Relaxed point defects in Cu2O (Pn-3m)

Each is one defect in a periodic cell, named by the atoms that it adds and removes. Nearby atoms may have rearranged, and its site needn't be the most stable one. Unless it was free, the lattice is the bulk crystal's, which may come from another functional.

S in place of one O atom (Cu36O17S), loosely relaxed in r2SCAN:
54
Lattice="0 -4.2457 -8.4914 -8.4914 0 4.2457 -4.2457 8.4914 0" pbc="T T T"
O -3.204 1.102 -7.453
Cu -4.155 -2.115 -6.471
Cu -4.253 2.149 -6.373
Cu -6.36 4.216 -6.378
Cu -2.19 0.08 -6.332
O -5.135 -0.944 -5.476
O -9.568 3.201 -5.295
O -5.286 3.21 -5.3
O -1.208 -0.921 -5.162
Cu -6.188 -1.977 -4.388
Cu -8.507 0.002 -4.269
Cu -4.215 0.091 -4.284
Cu -10.611 2.129 -4.253
Cu -6.336 2.121 -4.279
Cu -8.473 4.224 -4.255
Cu -2.201 -2.091 -4.173
Cu -4.228 4.242 -4.223
O -7.384 1.029 -3.257
S -7.419 -3.173 -3.183
O -7.457 5.27 -3.159
O -3.233 1.117 -3.136
Cu -6.344 0.001 -2.161
Cu -4.266 6.302 -2.181
Cu -2.219 -0.033 -2.15
Cu -8.387 2.026 -2.111
Cu -4.284 2.16 -2.086
Cu -6.39 4.23 -2.105
Cu -8.498 6.36 -2.117
Cu -8.644 -1.981 -1.975
Cu -10.45 4.089 -2.002
O -5.44 7.289 -1.199
O -5.329 -1.069 -1.085
O -9.394 3.014 -0.956
O -5.329 3.207 -1.028
Cu -4.383 8.36 -0.145
Cu -4.279 -0.023 -0.018
Cu -6.352 2.131 0.034
Cu -2.135 2.085 -0.026
Cu -4.238 4.27 -0.016
Cu -6.455 6.317 -0.041
Cu -10.593 6.363 -0.001
Cu -8.5 0.049 0.065
Cu -10.576 2.094 0.085
Cu -8.449 4.187 0.075
O -3.159 0.985 1.016
O -7.407 1.086 1.1
O -11.626 5.288 1.054
O -7.475 5.334 1.105
Cu -6.356 0.004 2.124
Cu -8.498 2.129 2.141
Cu -10.595 4.224 2.121
Cu -6.314 4.321 2.073
Cu -8.524 6.389 2.151
O -9.569 3.168 3.2

S in place of one O atom (Cu36O17S, charge -2), relaxed in r2SCAN:
54
Lattice="0 -4.2457 -8.4914 -8.4914 0 4.2457 -4.2457 8.4914 0" pbc="T T T"
O -3.164 0.997 -7.399
Cu -0.48 -2.357 -6.557
Cu -4.451 -1.961 -6.409
Cu -4.258 2.072 -6.391
Cu -6.496 4.283 -6.415
Cu -2.044 -0.009 -6.333
O -5.325 -0.664 -5.467
O -5.353 3.181 -5.417
O -9.526 3.138 -5.243
Cu -1.874 -2.05 -4.294
Cu -6.073 -1.872 -4.265
Cu -8.58 0.024 -4.29
Cu -6.384 2.136 -4.323
Cu -4.283 4.188 -4.321
Cu -4.244 0.156 -4.233
Cu -10.526 2.001 -4.205
Cu -8.431 4.229 -4.233
Cu -2.109 1.951 -4.024
O -7.233 5.329 -3.351
O -7.388 1.007 -3.287
S -7.184 -3.278 -3.208
O -3.203 0.945 -2.947
Cu -4.117 -2.154 -2.299
Cu -6.255 -0.007 -2.247
Cu -6.281 4.242 -2.229
Cu -4.013 6.333 -2.243
Cu -1.972 -0.111 -2.079
Cu -8.395 1.936 -2.069
Cu -10.192 3.991 -2.063
Cu -4.319 2.04 -1.988
O -5.231 -1.154 -1.237
O -9.311 -0.942 -1.07
O -5.024 7.35 -1.132
O -5.383 3.19 -1.03
O -9.405 2.838 -0.836
Cu -6.231 6.382 -0.151
Cu -10.46 6.282 -0.094
Cu -4.549 -0.006 0.019
Cu -8.489 4.185 0.006
Cu -4.275 4.246 0.004
Cu -8.303 0.045 0.093
Cu -6.436 2.167 0.101
Cu -0.59 0.26 0.155
Cu -2.331 2.078 0.164
O -7.522 5.509 0.816
O -11.586 5.203 0.882
O -3.55 1.018 1.152
O -7.437 1.156 1.288
Cu -6.47 4.52 1.952
Cu -8.554 6.442 2.016
Cu -6.332 -0.052 2.148
Cu -10.659 4.194 2.097
Cu -8.641 2.13 2.278
O -9.756 3.171 3.308
